Relaxed structures: P6/mmm HfB2(11-20) on I-42d SiO2(001)

4 cells of HfB2(11-20) on 3 of SiO2(001), with [0001] along [110]; the film is strained by −0.6% and −4.5% in the plane and +0.3% along its normal. The learned potential PET-MAD placed the film on the substrate, for up to three pairs of terminations. DFT then relaxed up to 6 Å on each side of the interface, with the rest of the substrate held and the rest of the film rigid, and the same atoms of each slab alone.

The interface (64 B, 32 Hf, 60 O and 30 Si atoms), relaxed in r2SCAN+rVV10:
186
Lattice="4.8856 4.8856 0 -9.7713 4.8856 0 0 0 43.2" pbc="T T F"
O -2.706 3.161 6.698
O 2.179 3.161 6.698
O -2.706 8.046 6.698
Si -7.086 4.274 7.585
Si -2.2 4.274 7.585
Si 2.685 4.274 7.585
O -5.567 4.529 8
O -0.682 4.529 8
O 4.204 4.529 8
O -7.985 5.303 8.445
O -3.099 5.303 8.445
O 1.787 5.303 8.445
Si -9.439 5.085 9.124
Si -4.553 5.085 9.124
Si 0.332 5.085 9.124
O -0.258 1.563 9.739
O -5.143 6.449 9.739
O -0.258 6.449 9.739
O -4.333 3.999 10.299
O 0.553 3.999 10.299
O -4.333 8.884 10.299
Si -4.828 2.606 10.932
Si 0.057 2.606 10.932
Si -4.828 7.492 10.932
O -1.257 2.931 11.8
O -6.142 7.817 11.8
O -1.257 7.817 11.8
O -3.687 1.95 11.863
O 1.199 1.95 11.863
O -3.687 6.835 11.863
Si -2.443 2.443 12.766
Si 2.443 2.443 12.766
Si -2.443 7.329 12.766
O -1.916 1.221 13.678
O -2.97 3.664 13.678
O 1.916 3.664 13.678
O -6.801 6.107 13.678
O -1.916 6.107 13.678
O -2.97 8.55 13.678
Si -7.328 4.886 14.59
Si -2.443 4.886 14.59
Si 2.443 4.886 14.59
O -6.107 4.359 15.502
O -1.221 4.359 15.502
O 3.664 4.359 15.502
O -8.55 5.413 15.502
O -3.664 5.413 15.502
O 1.221 5.413 15.502
Si 0 0 16.415
Si -4.886 4.886 16.415
Si 0 4.886 16.415
O -0.527 1.221 17.327
O -4.358 3.664 17.327
O 0.527 3.664 17.327
O -5.413 6.107 17.327
O -0.527 6.107 17.327
O -4.359 8.55 17.327
Si -4.886 2.443 18.239
Si 0 2.443 18.239
Si -4.886 7.329 18.239
O 1.223 1.894 19.147
O -6.118 7.829 19.123
O -3.662 1.975 19.151
O -1.201 2.945 19.176
O -3.666 6.823 19.168
O -1.227 7.84 19.182
Si -7.281 7.215 20.045
Si -2.449 2.475 20.08
Si -2.475 7.382 20.109
O -6.763 5.972 20.926
O -2.102 1.187 20.961
O 2.089 3.504 21.041
O -2.819 3.726 21.002
O -3.068 8.587 21.02
O -1.985 6.2 21.094
Si 2.36 4.83 21.876
Si -7.404 4.899 21.96
Si -2.593 4.994 21.959
O 0.968 4.976 22.666
O -3.993 5.327 22.67
O -0.356 2.575 22.921
O 3.651 4.736 22.865
O -8.516 5.623 22.914
O -6.349 4.409 23.046
O -1.582 4.691 23.221
O -4.462 2.69 23.328
Si -0.286 1.048 23.493
Si -0.035 4.056 23.546
Si -4.826 4.254 23.602
O -3.794 8.476 24.376
Hf 0.527 6.922 25.216
Hf -7.966 5.578 25.286
Hf -5.615 8.031 25.328
B -0.667 0.881 25.449
Hf -2.002 4.497 25.404
B -3.081 7.937 25.45
B 1.73 3.16 25.486
B 0.469 4.338 25.454
B -4.434 4.48 25.539
B -1.928 2.01 25.562
B -5.595 5.687 25.569
B -1.871 6.837 25.621
B -0.079 0.128 26.949
B -2.557 2.602 27.039
Hf -0.11 2.587 27.029
B 2.32 2.572 27.027
B -3.785 3.8 27.03
B -0.121 5.009 27.005
Hf 2.328 5.024 26.959
B -3.765 8.663 27.031
Hf -6.211 3.802 27.055
Hf -3.781 6.238 27.085
B -1.312 6.243 27.081
B -6.237 6.252 27.064
B -0.718 0.747 28.582
B -1.949 1.971 28.615
B 1.723 3.19 28.611
B -4.39 4.406 28.624
Hf -1.944 4.413 28.643
B 0.501 4.409 28.597
Hf -8.049 5.634 28.632
B -5.613 5.638 28.638
Hf 0.503 6.846 28.63
Hf -5.613 8.079 28.619
B -3.164 8.083 28.619
B -1.934 6.853 28.652
B -0.114 0.138 30.182
B -2.554 2.573 30.199
Hf -0.111 2.58 30.203
B 2.33 2.584 30.194
Hf -6.22 3.802 30.212
B -3.776 3.8 30.194
B -0.108 5.021 30.188
Hf 2.332 5.022 30.191
B -6.221 6.245 30.203
Hf -3.778 6.244 30.216
B -1.331 6.246 30.207
B -3.779 8.687 30.195
B -0.723 0.748 31.775
B -1.944 1.969 31.775
B 1.72 3.191 31.775
B -4.387 4.412 31.775
Hf -1.944 4.412 31.775
B 0.499 4.412 31.775
Hf -8.051 5.633 31.775
B -5.608 5.633 31.775
B -1.944 6.855 31.775
Hf 0.499 6.855 31.775
Hf -5.608 8.076 31.775
B -3.166 8.076 31.775
B -0.114 0.138 33.336
B -2.554 2.578 33.335
B 2.329 2.581 33.336
B -3.778 3.802 33.336
B -0.111 5.021 33.335
B -6.218 6.242 33.335
B -1.335 6.245 33.336
B -3.776 8.685 33.335
Hf -0.113 2.58 33.357
Hf -6.22 3.801 33.357
Hf 2.33 5.023 33.357
Hf -3.777 6.244 33.357
B -0.725 0.748 34.916
B -1.945 1.968 34.916
B 1.718 3.191 34.916
B -4.389 4.412 34.916
Hf -1.944 4.412 34.928
B 0.498 4.411 34.916
Hf -8.052 5.633 34.928
B -5.609 5.632 34.916
B -1.946 6.855 34.916
Hf 0.498 6.855 34.928
Hf -5.609 8.076 34.928
B -3.166 8.075 34.916
B -0.1 0.122 36.449
B -2.568 2.593 36.449
B 2.343 2.564 36.449
B -3.764 3.786 36.449
B -0.125 5.036 36.449
B -1.321 6.229 36.449
B -6.232 6.258 36.449
B -3.789 8.7 36.449
Hf -0.115 2.581 36.552
Hf -6.222 3.802 36.552
Hf 2.328 5.023 36.552
Hf -3.779 6.245 36.552

The strained slab of P6/mmm HfB2(11-20) alone (64 B and 32 Hf atoms), relaxed in r2SCAN+rVV10:
96
Lattice="4.8856 4.8856 0 -9.7713 4.8856 0 0 0 25.6" pbc="T T F"
Hf -1.946 4.41 7.179
Hf -8.053 5.632 7.179
Hf 0.497 6.853 7.179
Hf -5.61 8.075 7.179
B -0.738 0.765 7.317
B -1.93 1.948 7.317
B 1.705 3.208 7.317
B -4.402 4.429 7.317
B 0.513 4.39 7.317
B -5.594 5.612 7.317
B -1.96 6.872 7.317
B -3.151 8.055 7.317
B -0.108 0.133 8.827
B -2.561 2.58 8.827
Hf -0.113 2.578 8.835
B 2.335 2.575 8.827
Hf -6.22 3.799 8.835
B -3.772 3.797 8.827
B -0.118 5.023 8.827
Hf 2.33 5.021 8.835
B -6.225 6.245 8.827
Hf -3.777 6.242 8.835
B -1.329 6.24 8.827
B -3.782 8.687 8.827
B -0.721 0.743 10.424
B -1.948 1.97 10.424
B 1.722 3.186 10.424
B -4.386 4.408 10.424
Hf -1.945 4.41 10.44
B 0.495 4.412 10.424
Hf -8.052 5.631 10.44
B -5.612 5.634 10.424
B -1.943 6.85 10.424
Hf 0.498 6.853 10.44
Hf -5.609 8.074 10.44
B -3.169 8.077 10.424
B -0.114 0.137 12.003
B -2.555 2.576 12.003
Hf -0.113 2.578 12.017
B 2.329 2.579 12.003
Hf -6.22 3.799 12.017
B -3.778 3.801 12.003
B -0.112 5.019 12.003
Hf 2.33 5.021 12.017
B -6.219 6.241 12.003
Hf -3.777 6.242 12.017
B -1.336 6.244 12.003
B -3.776 8.684 12.003
B -0.724 0.746 13.582
B -1.945 1.967 13.582
B 1.719 3.189 13.582
B -4.388 4.41 13.582
Hf -1.945 4.41 13.582
B 0.498 4.41 13.582
Hf -8.052 5.631 13.582
B -5.609 5.631 13.582
B -1.945 6.853 13.582
Hf 0.498 6.853 13.582
Hf -5.609 8.074 13.582
B -3.166 8.074 13.582
B -0.115 0.136 15.143
B -2.555 2.576 15.142
B 2.328 2.579 15.143
B -3.779 3.8 15.143
B -0.112 5.019 15.142
B -6.219 6.24 15.142
B -1.336 6.243 15.143
B -3.776 8.683 15.142
Hf -0.114 2.578 15.164
Hf -6.221 3.799 15.164
Hf 2.329 5.021 15.164
Hf -3.778 6.242 15.164
B -0.725 0.746 16.723
B -1.945 1.966 16.723
B 1.717 3.189 16.723
B -4.39 4.41 16.723
Hf -1.945 4.41 16.735
B 0.497 4.409 16.723
Hf -8.052 5.632 16.735
B -5.61 5.63 16.723
B -1.947 6.853 16.723
Hf 0.498 6.853 16.735
Hf -5.609 8.074 16.735
B -3.167 8.073 16.723
B -0.101 0.12 18.256
B -2.569 2.591 18.256
B 2.342 2.562 18.256
B -3.765 3.784 18.256
B -0.126 5.034 18.256
B -1.322 6.227 18.256
B -6.233 6.256 18.256
B -3.79 8.699 18.256
Hf -0.116 2.579 18.359
Hf -6.223 3.8 18.359
Hf 2.327 5.021 18.359
Hf -3.78 6.243 18.359
